Relaxed structures: P-3m1 SrMg2N2(10-11) on Fm-3m MnS(100)

2 cells of SrMg2N2(10-11) on 2 of MnS(100), with [1-210] along [011]; the film is strained by +2.8% and +1.2% in the plane and −1.0% along its normal. The learned potential PET-MAD placed the film on the substrate, for up to three pairs of terminations. DFT then relaxed up to 6 Å on each side of the interface, with the rest of the substrate held and the rest of the film rigid, and the same atoms of each slab alone.

The interface (28 Mg, 28 Mn, 28 N, 28 S and 14 Sr atoms), relaxed in r2SCAN+rVV10:
126
Lattice="3.646 0 0 0 14.522 0 0 0 50.4" pbc="T T F"
S 1.822 1.75 7.21
S 1.822 5.382 7.21
S 1.822 9.01 7.21
S 1.822 12.643 7.21
Mn 3.644 3.568 7.397
Mn 3.644 7.199 7.395
Mn 3.644 10.829 7.397
Mn 3.644 14.46 7.395
Mn 1.822 1.754 9.829
Mn 1.822 5.384 9.829
Mn 1.822 9.015 9.829
Mn 1.822 12.645 9.829
S 3.646 3.567 9.913
S 0 7.198 9.911
S 3.646 10.828 9.913
S 0 14.459 9.911
S 1.823 1.753 12.486
Mn 0 3.568 12.486
S 1.823 5.383 12.486
Mn 0 7.199 12.486
S 1.823 9.014 12.486
Mn 0 10.829 12.486
S 1.823 12.644 12.486
Mn 0 14.46 12.486
Mn 1.823 1.768 15.058
S 0 3.584 15.058
Mn 1.823 5.399 15.058
S 0 7.214 15.058
Mn 1.823 9.03 15.058
S 0 10.845 15.058
Mn 1.823 12.66 15.058
S 0 14.475 15.058
S 1.823 1.784 17.631
Mn 0 3.599 17.631
S 1.823 5.415 17.631
Mn 0 7.23 17.631
S 1.823 9.045 17.631
Mn 0 10.86 17.631
S 1.823 12.676 17.631
Mn 0 14.491 17.631
Mn 1.863 1.885 20.224
S 0.047 3.596 20.178
S 3.615 7.202 20.221
Mn 1.764 9.008 20.222
S 3.571 10.856 20.213
Mn 1.779 12.663 20.232
S 3.639 14.486 20.175
Mn 1.863 5.314 20.251
Mn 0.044 0.049 22.609
Mn 0.126 7.16 22.696
Mn 3.403 10.884 22.713
S 1.932 1.745 22.783
S 1.626 9.073 22.809
S 2.002 5.416 22.889
S 1.677 12.693 22.877
Mn 0.474 3.598 23.624
Mg 2.347 2.04 25.256
Mg 0.858 9.46 25.26
N 0.513 3.144 25.607
Sr 2.486 5.616 25.808
N 2.686 10.425 25.83
Sr 0.684 12.659 25.756
N 0.751 7.495 26.242
N 2.411 0.215 26.287
Mg 0.568 1.09 26.918
Mg 2.625 8.488 26.892
Mg 0.62 3.699 27.807
Mg 2.555 10.979 27.874
N 2.458 4.664 28.472
N 0.715 11.939 28.545
Sr 0.719 6.761 28.734
Sr 2.458 13.966 28.745
N 0.633 1.71 28.894
N 2.537 8.928 28.937
Mg 2.459 2.636 29.523
Mg 0.713 9.89 29.55
Mg 2.498 5.09 30.656
Mg 0.675 12.351 30.656
N 0.674 6.064 31.323
N 2.497 13.325 31.323
Sr 0.675 0.931 31.483
Sr 2.498 8.192 31.483
N 2.499 3.06 31.644
N 0.676 10.321 31.644
Mg 0.676 4.033 32.312
Mg 2.499 11.294 32.312
Mg 0.675 6.508 33.426
Mg 2.498 13.769 33.426
N 0.674 0.221 34.093
N 2.497 7.482 34.093
Sr 2.498 2.349 34.253
Sr 0.675 9.61 34.253
N 0.676 4.478 34.415
N 2.499 11.739 34.415
Mg 2.499 5.45 35.083
Mg 0.676 12.711 35.083
Mg 0.675 0.665 36.197
Mg 2.498 7.926 36.197
N 2.497 1.638 36.864
N 0.674 8.899 36.864
Sr 0.675 3.767 37.023
Sr 2.498 11.028 37.023
N 2.499 5.896 37.185
N 0.676 13.157 37.185
Mg 0.676 6.868 37.853
Mg 2.499 14.129 37.853
Mg 2.496 2.08 38.96
Mg 0.673 9.341 38.96
N 0.674 3.037 39.583
N 2.497 10.298 39.583
Sr 2.498 5.214 39.777
Sr 0.675 12.475 39.777
N 2.498 0.031 39.988
N 0.675 7.292 39.988
Mg 0.674 1.001 40.643
Mg 2.497 8.262 40.643
Mg 0.672 3.544 41.636
Mg 2.495 10.805 41.636
N 2.496 4.468 42.295
N 0.673 11.729 42.295
N 0.673 1.522 42.705
Sr 0.679 6.516 42.719
N 2.496 8.782 42.705
Sr 2.502 13.777 42.719
Mg 2.495 2.448 43.182
Mg 0.672 9.709 43.182

The strained slab of P-3m1 SrMg2N2(10-11) alone (28 Mg, 28 N and 14 Sr atoms), relaxed in r2SCAN+rVV10:
70
Lattice="3.646 0 0 0 14.522 0 0 0 32" pbc="T T F"
Mg 2.493 2.229 7.088
Mg 0.669 9.491 7.088
Sr 2.493 5.446 7.549
Sr 0.675 12.708 7.548
N 0.67 3.152 7.559
N 2.492 10.413 7.559
N 2.492 0.214 7.971
N 0.669 7.475 7.971
Mg 0.67 1.151 8.625
Mg 2.493 8.411 8.624
Mg 0.67 3.692 9.614
Mg 2.494 10.952 9.614
N 2.493 4.672 10.258
N 0.671 11.933 10.258
Sr 0.671 6.737 10.479
Sr 2.494 13.997 10.479
N 0.67 1.661 10.67
N 2.494 8.922 10.669
Mg 2.493 2.614 11.292
Mg 0.671 9.875 11.291
Mg 2.493 5.084 12.403
Mg 0.67 12.345 12.403
N 0.67 6.057 13.07
N 2.493 13.318 13.07
Sr 0.671 0.925 13.23
Sr 2.494 8.186 13.23
N 2.495 3.054 13.392
N 0.672 10.315 13.392
Mg 0.671 4.026 14.06
Mg 2.494 11.287 14.06
Mg 0.67 6.502 15.174
Mg 2.493 13.762 15.174
N 0.67 0.214 15.841
N 2.493 7.475 15.841
Sr 2.494 2.343 16
Sr 0.671 9.604 16
N 0.672 4.471 16.162
N 2.495 11.732 16.162
Mg 2.494 5.444 16.83
Mg 0.671 12.705 16.83
Mg 0.67 0.658 17.944
Mg 2.493 7.919 17.944
N 2.493 1.632 18.611
N 0.67 8.893 18.611
Sr 0.671 3.76 18.771
Sr 2.494 11.021 18.771
N 2.495 5.889 18.933
N 0.672 13.15 18.933
Mg 0.671 6.862 19.601
Mg 2.494 14.123 19.601
Mg 2.492 2.074 20.708
Mg 0.669 9.335 20.708
N 0.669 3.031 21.33
N 2.492 10.292 21.33
Sr 2.494 5.207 21.524
Sr 0.671 12.468 21.524
N 2.493 0.024 21.735
N 0.67 7.285 21.735
Mg 0.669 0.994 22.39
Mg 2.492 8.255 22.39
Mg 0.668 3.538 23.383
Mg 2.491 10.799 23.383
N 2.491 4.461 24.043
N 0.668 11.722 24.043
N 0.668 1.515 24.452
Sr 0.675 6.509 24.466
N 2.491 8.776 24.452
Sr 2.498 13.77 24.466
Mg 2.491 2.441 24.93
Mg 0.668 9.702 24.93
